Relaxed structures from a DFT study of BO adsorbed on Ru(0001)

They can include metastable forms and reference structures, such as a clean host or a free molecule. Learned potentials proposed many of the starting structures, and made any amorphous part.

A slab (BORu64), relaxed in rev-vdW-DF2 with the first 32 atoms held:
66
Lattice="10.8425 0 0 -5.4212 9.3898 0 0 0 22.5" pbc="T T F"
Ru 0 1.565 6
Ru 2.711 1.565 6
Ru 5.421 1.565 6
Ru 8.132 1.565 6
Ru -1.355 3.912 6
Ru 1.355 3.912 6
Ru 4.066 3.912 6
Ru 6.777 3.912 6
Ru -2.711 6.26 6
Ru 0 6.26 6
Ru 2.711 6.26 6
Ru 5.421 6.26 6
Ru -4.066 8.607 6
Ru -1.355 8.607 6
Ru 1.355 8.607 6
Ru 4.066 8.607 6
Ru 1.355 0.783 8.138
Ru 4.066 0.783 8.138
Ru 6.777 0.783 8.138
Ru 9.487 0.783 8.138
Ru 0 3.13 8.138
Ru 2.711 3.13 8.138
Ru 5.421 3.13 8.138
Ru 8.132 3.13 8.138
Ru -1.355 5.477 8.138
Ru 1.355 5.477 8.138
Ru 4.066 5.477 8.138
Ru 6.777 5.477 8.138
Ru -2.711 7.825 8.138
Ru 0 7.825 8.138
Ru 2.711 7.825 8.138
Ru 5.421 7.825 8.138
Ru 0.005 1.561 10.287
Ru 2.717 1.565 10.272
Ru 5.43 1.56 10.282
Ru 8.139 1.565 10.265
Ru -1.349 3.909 10.267
Ru 1.359 3.91 10.272
Ru 4.07 3.907 10.272
Ru 6.786 3.906 10.271
Ru 5.427 6.248 10.25
Ru -2.705 6.257 10.267
Ru 0.006 6.256 10.267
Ru 2.717 6.258 10.287
Ru -4.053 8.609 10.25
Ru -1.345 8.602 10.271
Ru 1.359 8.601 10.265
Ru 4.082 8.598 10.268
Ru 1.379 0.792 12.333
Ru 4.066 0.776 12.331
Ru 6.752 0.797 12.324
Ru 0.005 3.141 12.332
Ru 2.712 3.129 12.332
Ru 5.427 3.133 12.331
Ru 8.132 3.138 12.329
Ru -1.356 5.478 12.33
Ru 1.348 5.467 12.332
Ru 4.07 5.453 12.333
Ru 6.777 5.479 12.327
Ru -2.712 7.824 12.327
Ru -0.007 7.821 12.329
Ru 9.482 0.82 12.353
Ru 2.676 7.811 12.353
Ru 5.482 7.79 12.371
B 4.317 8.463 13.888
O 3.356 9.018 14.512

A slab (BORu64), relaxed in rev-vdW-DF2 with the first 32 atoms held:
66
Lattice="10.8425 0 0 -5.4212 9.3898 0 0 0 22.5" pbc="T T F"
Ru 0 1.565 6
Ru 2.711 1.565 6
Ru 5.421 1.565 6
Ru 8.132 1.565 6
Ru -1.355 3.912 6
Ru 1.355 3.912 6
Ru 4.066 3.912 6
Ru 6.777 3.912 6
Ru -2.711 6.26 6
Ru 0 6.26 6
Ru 2.711 6.26 6
Ru 5.421 6.26 6
Ru -4.066 8.607 6
Ru -1.355 8.607 6
Ru 1.355 8.607 6
Ru 4.066 8.607 6
Ru 1.355 0.783 8.138
Ru 4.066 0.783 8.138
Ru 6.777 0.783 8.138
Ru 9.487 0.783 8.138
Ru 0 3.13 8.138
Ru 2.711 3.13 8.138
Ru 5.421 3.13 8.138
Ru 8.132 3.13 8.138
Ru -1.355 5.477 8.138
Ru 1.355 5.477 8.138
Ru 4.066 5.477 8.138
Ru 6.777 5.477 8.138
Ru -2.711 7.825 8.138
Ru 0 7.825 8.138
Ru 2.711 7.825 8.138
Ru 5.421 7.825 8.138
Ru 0.008 1.564 10.268
Ru 2.72 1.561 10.273
Ru 5.43 1.561 10.271
Ru 8.137 1.56 10.266
Ru -1.351 3.908 10.267
Ru 1.356 3.906 10.276
Ru 4.07 3.911 10.265
Ru 6.781 3.909 10.267
Ru -2.699 6.256 10.269
Ru 0.002 6.253 10.275
Ru 2.721 6.258 10.273
Ru 5.425 6.265 10.257
Ru -4.051 8.608 10.273
Ru -1.349 8.607 10.275
Ru 1.364 8.602 10.264
Ru 4.076 8.6 10.258
Ru 1.36 0.787 12.331
Ru 4.077 0.787 12.334
Ru 6.786 0.769 12.33
Ru 9.488 0.779 12.329
Ru -0.013 3.105 12.331
Ru 2.715 3.097 12.329
Ru 5.419 3.142 12.33
Ru 8.129 3.127 12.33
Ru -1.377 5.475 12.331
Ru 6.775 5.476 12.328
Ru -2.702 7.82 12.331
Ru -0.02 7.837 12.327
Ru 5.444 7.837 12.33
Ru 1.299 5.441 12.356
Ru 4.126 5.457 12.374
Ru 2.726 7.883 12.376
B 2.74 6.273 13.83
O 1.814 5.726 14.529

A slab (BORu64), relaxed in rev-vdW-DF2 with the first 32 atoms held:
66
Lattice="10.8425 0 0 -5.4212 9.3898 0 0 0 22.5" pbc="T T F"
Ru 0 1.565 6
Ru 2.711 1.565 6
Ru 5.421 1.565 6
Ru 8.132 1.565 6
Ru -1.355 3.912 6
Ru 1.355 3.912 6
Ru 4.066 3.912 6
Ru 6.777 3.912 6
Ru -2.711 6.26 6
Ru 0 6.26 6
Ru 2.711 6.26 6
Ru 5.421 6.26 6
Ru -4.066 8.607 6
Ru -1.355 8.607 6
Ru 1.355 8.607 6
Ru 4.066 8.607 6
Ru 1.355 0.783 8.138
Ru 4.066 0.783 8.138
Ru 6.777 0.783 8.138
Ru 9.487 0.783 8.138
Ru 0 3.13 8.138
Ru 2.711 3.13 8.138
Ru 5.421 3.13 8.138
Ru 8.132 3.13 8.138
Ru -1.355 5.477 8.138
Ru 1.355 5.477 8.138
Ru 4.066 5.477 8.138
Ru 6.777 5.477 8.138
Ru -2.711 7.825 8.138
Ru 0 7.825 8.138
Ru 2.711 7.825 8.138
Ru 5.421 7.825 8.138
Ru 4.072 8.591 10.239
Ru -0.001 1.559 10.272
Ru 2.713 1.562 10.27
Ru 5.426 1.56 10.272
Ru 8.136 1.559 10.261
Ru -1.347 3.913 10.277
Ru 1.365 3.916 10.269
Ru 4.072 3.905 10.277
Ru 6.783 3.911 10.274
Ru 5.432 6.25 10.274
Ru -2.701 6.254 10.27
Ru 0.006 6.258 10.266
Ru 2.716 6.254 10.27
Ru -4.068 8.61 10.277
Ru -1.348 8.606 10.268
Ru 1.364 8.604 10.265
Ru 4.063 0.781 12.33
Ru 6.784 0.782 12.332
Ru 2.743 3.146 12.328
Ru 5.429 3.122 12.333
Ru 8.114 3.135 12.329
Ru -1.359 5.494 12.331
Ru 1.369 5.501 12.329
Ru 4.068 5.472 12.331
Ru 6.785 5.475 12.333
Ru -2.705 7.825 12.33
Ru 0.002 7.827 12.331
Ru 2.716 7.829 12.329
Ru 5.426 7.806 12.329
Ru 1.381 0.75 12.355
Ru 9.452 0.742 12.378
Ru 0.025 3.19 12.357
B -0.332 1.586 13.908
O 0.226 2.528 14.558

A slab (BORu64), relaxed in rev-vdW-DF2 with the first 32 atoms held:
66
Lattice="10.8425 0 0 -5.4212 9.3898 0 0 0 22.5" pbc="T T F"
Ru 0 1.565 6
Ru 2.711 1.565 6
Ru 5.421 1.565 6
Ru 8.132 1.565 6
Ru -1.355 3.912 6
Ru 1.355 3.912 6
Ru 4.066 3.912 6
Ru 6.777 3.912 6
Ru -2.711 6.26 6
Ru 0 6.26 6
Ru 2.711 6.26 6
Ru 5.421 6.26 6
Ru -4.066 8.607 6
Ru -1.355 8.607 6
Ru 1.355 8.607 6
Ru 4.066 8.607 6
Ru 1.355 0.783 8.138
Ru 4.066 0.783 8.138
Ru 6.777 0.783 8.138
Ru 9.487 0.783 8.138
Ru 0 3.13 8.138
Ru 2.711 3.13 8.138
Ru 5.421 3.13 8.138
Ru 8.132 3.13 8.138
Ru -1.355 5.477 8.138
Ru 1.355 5.477 8.138
Ru 4.066 5.477 8.138
Ru 6.777 5.477 8.138
Ru -2.711 7.825 8.138
Ru 0 7.825 8.138
Ru 2.711 7.825 8.138
Ru 5.421 7.825 8.138
Ru -1.338 3.916 10.239
Ru -0.003 1.565 10.278
Ru 2.72 1.559 10.27
Ru 5.425 1.558 10.277
Ru 8.136 1.569 10.271
Ru 1.37 3.908 10.274
Ru 4.071 3.907 10.274
Ru 6.784 3.912 10.26
Ru -2.704 6.253 10.265
Ru 0.008 6.258 10.27
Ru 2.721 6.258 10.277
Ru 5.429 6.258 10.272
Ru -4.061 8.602 10.268
Ru -1.35 8.603 10.266
Ru 1.357 8.597 10.268
Ru 4.07 8.607 10.27
Ru 1.359 0.777 12.33
Ru 4.05 0.777 12.331
Ru 0.018 3.135 12.329
Ru 2.718 3.124 12.333
Ru 5.408 3.143 12.329
Ru -1.356 5.47 12.329
Ru 1.361 5.478 12.331
Ru 4.077 5.474 12.333
Ru 6.781 5.471 12.332
Ru -2.712 7.822 12.331
Ru -0.014 7.801 12.329
Ru 2.712 7.789 12.328
Ru 5.422 7.827 12.329
Ru 6.737 0.73 12.357
Ru 9.528 0.777 12.354
Ru 8.15 3.179 12.378
B 7.943 1.845 13.908
O 7.415 0.885 14.558
